Relaxed crystal structures

LiHgPb2 (R-3m), relaxed in r2SCAN:
{"group": "R-3m", "cell": {"a": 3.436, "c": 31.646}, "sites": [["Li", "3a", 0, 0, 0], ["Hg", "3b", 0, 0, 0.5], ["Pb", "6c", 0, 0, 0.4069]]}

LiHgPb2 (P4mm), relaxed in r2SCAN:
{"group": "P4mm", "cell": {"a": 3.441, "c": 8.374}, "sites": [["Hg", "1a", 0, 0, 0], ["Li", "1b", 0.5, 0.5, 0.1689], ["Pb", "1a", 0, 0, 0.4065], ["Pb", "1b", 0.5, 0.5, 0.7293]]}

LiHgPb2 (P4/mmm), relaxed in r2SCAN:
{"group": "P4/mmm", "cell": {"a": 4.725, "c": 4.54}, "sites": [["Li", "1a", 0, 0, 0], ["Hg", "1c", 0.5, 0.5, 0], ["Pb", "2e", 0, 0.5, 0.5]]}

LiHgPb2 (P-3m1), relaxed in r2SCAN:
{"group": "P-3m1", "cell": {"a": 4.645, "c": 5.571}, "sites": [["Li", "1a", 0, 0, 0], ["Hg", "1b", 0, 0, 0.5], ["Pb", "2d", "1/3", "2/3", 0.2447]]}

LiHgPb2 (P4mm), relaxed in r2SCAN:
{"group": "P4mm", "cell": {"a": 3.432, "c": 167.571}, "sites": [["Hg", "1a", 0, 0, 0], ["Li", "1b", 0.5, 0.5, 0.0091], ["Hg", "1a", 0, 0, 0.0189], ["Li", "1b", 0.5, 0.5, 0.0282], ["Hg", "1a", 0, 0, 0.0378], ["Li", "1b", 0.5, 0.5, 0.0473], ["Hg", "1a", 0, 0, 0.0568], ["Li", "1b", 0.5, 0.5, 0.0663], ["Hg", "1a", 0, 0, 0.0757], ["Li", "1b", 0.5, 0.5, 0.0852], ["Hg", "1a", 0, 0, 0.0946], ["Li", "1b", 0.5, 0.5, 0.1041], ["Hg", "1a", 0, 0, 0.1135], ["Li", "1b", 0.5, 0.5, 0.123], ["Hg", "1a", 0, 0, 0.1324], ["Li", "1b", 0.5, 0.5, 0.1419], ["Hg", "1a", 0, 0, 0.1513], ["Li", "1b", 0.5, 0.5, 0.1608], ["Hg", "1a", 0, 0, 0.1702], ["Li", "1b", 0.5, 0.5, 0.1797], ["Hg", "1a", 0, 0, 0.1891], ["Li", "1b", 0.5, 0.5, 0.1986], ["Hg", "1a", 0, 0, 0.208], ["Li", "1b", 0.5, 0.5, 0.2175], ["Hg", "1a", 0, 0, 0.2269], ["Li", "1b", 0.5, 0.5, 0.2364], ["Hg", "1a", 0, 0, 0.2459], ["Li", "1b", 0.5, 0.5, 0.2553], ["Hg", "1a", 0, 0, 0.2647], ["Li", "1b", 0.5, 0.5, 0.2742], ["Hg", "1a", 0, 0, 0.2837], ["Li", "1b", 0.5, 0.5, 0.2931], ["Hg", "1a", 0, 0, 0.3026], ["Li", "1b", 0.5, 0.5, 0.312], ["Hg", "1a", 0, 0, 0.3215], ["Li", "1b", 0.5, 0.5, 0.3309], ["Hg", "1a", 0, 0, 0.3403], ["Li", "1b", 0.5, 0.5, 0.3497], ["Hg", "1a", 0, 0, 0.3591], ["Li", "1b", 0.5, 0.5, 0.3683], ["Pb", "1a", 0, 0, 0.38], ["Pb", "1b", 0.5, 0.5, 0.3955], ["Pb", "1a", 0, 0, 0.411], ["Pb", "1b", 0.5, 0.5, 0.4266], ["Pb", "1a", 0, 0, 0.4421], ["Pb", "1b", 0.5, 0.5, 0.4575], ["Pb", "1a", 0, 0, 0.4731], ["Pb", "1b", 0.5, 0.5, 0.4887], ["Pb", "1a", 0, 0, 0.5042], ["Pb", "1b", 0.5, 0.5, 0.5198], ["Pb", "1a", 0, 0, 0.5353], ["Pb", "1b", 0.5, 0.5, 0.5509], ["Pb", "1a", 0, 0, 0.5664], ["Pb", "1b", 0.5, 0.5, 0.582], ["Pb", "1a", 0, 0, 0.5975], ["Pb", "1b", 0.5, 0.5, 0.6131], ["Pb", "1a", 0, 0, 0.6286], ["Pb", "1b", 0.5, 0.5, 0.6442], ["Pb", "1a", 0, 0, 0.6597], ["Pb", "1b", 0.5, 0.5, 0.6752], ["Pb", "1a", 0, 0, 0.6908], ["Pb", "1b", 0.5, 0.5, 0.7063], ["Pb", "1a", 0, 0, 0.7219], ["Pb", "1b", 0.5, 0.5, 0.7374], ["Pb", "1a", 0, 0, 0.753], ["Pb", "1b", 0.5, 0.5, 0.7685], ["Pb", "1a", 0, 0, 0.784], ["Pb", "1b", 0.5, 0.5, 0.7996], ["Pb", "1a", 0, 0, 0.8151], ["Pb", "1b", 0.5, 0.5, 0.8307], ["Pb", "1a", 0, 0, 0.8462], ["Pb", "1b", 0.5, 0.5, 0.8619], ["Pb", "1a", 0, 0, 0.8773], ["Pb", "1b", 0.5, 0.5, 0.893], ["Pb", "1a", 0, 0, 0.9084], ["Pb", "1b", 0.5, 0.5, 0.9239], ["Pb", "1a", 0, 0, 0.9393], ["Pb", "1b", 0.5, 0.5, 0.9551], ["Pb", "1a", 0, 0, 0.9704], ["Pb", "1b", 0.5, 0.5, 0.9861]]}

LiHgPb2 (P4/mmm), relaxed in r2SCAN:
{"group": "P4/mmm", "cell": {"a": 3.446, "c": 16.704}, "sites": [["Hg", "1a", 0, 0, 0], ["Li", "2h", 0.5, 0.5, 0.0915], ["Pb", "2g", 0, 0, 0.208], ["Pb", "2h", 0.5, 0.5, 0.3623], ["Hg", "1b", 0, 0, 0.5]]}

LiHgPb2 (Pmma), relaxed in r2SCAN:
{"group": "Pmma", "cell": {"a": 13.914, "b": 3.453, "c": 37.276}, "sites": [["Hg", "2e", 0.25, 0, 0.0315], ["Hg", "4i", 0.5834, 0, 0.0303], ["Li", "2f", 0.25, 0.5, 0.9699], ["Li", "4j", 0.0837, 0.5, 0.0308], ["Hg", "2e", 0.25, 0, 0.908], ["Hg", "4i", 0.0839, 0, 0.0914], ["Li", "2f", 0.25, 0.5, 0.0947], ["Li", "4j", 0.5831, 0.5, 0.0913], ["Hg", "2e", 0.25, 0, 0.1576], ["Hg", "4i", 0.5828, 0, 0.1511], ["Li", "2f", 0.25, 0.5, 0.8457], ["Li", "4j", 0.0813, 0.5, 0.1513], ["Pb", "4j", 0.1265, 0.5, 0.2274], ["Pb", "4j", 0.6236, 0.5, 0.2241], ["Pb", "4i", -0.0015, 0, 0.2918], ["Pb", "2e", 0.25, 0, 0.2918], ["Pb", "2e", 0.25, 0, 0.7077], ["Pb", "4j", 0.1235, 0.5, 0.3624], ["Pb", "4j", 0.6256, 0.5, 0.3624], ["Pb", "4i", 0.0001, 0, 0.4309], ["Pb", "2e", 0.25, 0, 0.4308], ["Pb", "2e", 0.25, 0, 0.5695], ["Pb", "4j", 0.1248, 0.5, 0.5001]]}

LiHgPb2 (Pmmm), relaxed in r2SCAN:
{"group": "Pmmm", "cell": {"a": 6.908, "b": 8.442, "c": 3.516}, "sites": [["Hg", "2i", 0.2133, 0, 0], ["Li", "2n", 0, 0.2232, 0.5], ["Pb", "2k", 0.2376, 0.5, 0], ["Pb", "2p", 0.5, 0.2246, 0.5]]}

LiHgPb2 (Cmmm), relaxed in r2SCAN:
{"group": "Cmmm", "cell": {"a": 4.904, "b": 14.686, "c": 32.969}, "sites": [["Li", "4k", 0, 0, 0.0507], ["Li", "4k", 0, 0, 0.1535], ["Li", "8n", 0, 0.3257, 0.0511], ["Li", "8n", 0, 0.3296, 0.1511], ["Hg", "4i", 0, 0.1655, 0], ["Hg", "4l", 0, 0.5, 0.1983], ["Hg", "8n", 0, 0.1644, 0.1001], ["Hg", "8n", 0, 0.1676, 0.1964], ["Pb", "2b", 0.5, 0, 0], ["Pb", "2c", 0.5, 0, 0.5], ["Pb", "4j", 0, 0.1671, 0.5], ["Pb", "4k", 0, 0, 0.2655], ["Pb", "4k", 0, 0, 0.4216], ["Pb", "4l", 0, 0.5, 0.1012], ["Pb", "4l", 0, 0.5, 0.3445], ["Pb", "8n", 0, 0.1668, 0.3447], ["Pb", "8n", 0, 0.3328, 0.2663], ["Pb", "8n", 0, 0.3334, 0.4218]]}

LiHgPb2 (P4/mmm), relaxed in r2SCAN:
{"group": "P4/mmm", "cell": {"a": 3.42, "c": 17.064}, "sites": [["Pb", "1c", 0.5, 0.5, 0], ["Hg", "2g", 0, 0, 0.1387], ["Li", "2h", 0.5, 0.5, 0.2267], ["Pb", "2g", 0, 0, 0.3455], ["Pb", "1d", 0.5, 0.5, 0.5]]}

LiHgPb2 (P4/mmm), relaxed in r2SCAN:
{"group": "P4/mmm", "cell": {"a": 3.529, "c": 31.915}, "sites": [["Pb", "1c", 0.5, 0.5, 0], ["Hg", "2g", 0, 0, 0.0681], ["Li", "2h", 0.5, 0.5, 0.1138], ["Pb", "2g", 0, 0, 0.1716], ["Li", "2h", 0.5, 0.5, 0.2299], ["Hg", "2g", 0, 0, 0.2738], ["Pb", "2h", 0.5, 0.5, 0.3419], ["Pb", "2g", 0, 0, 0.4225], ["Pb", "1d", 0.5, 0.5, 0.5]]}
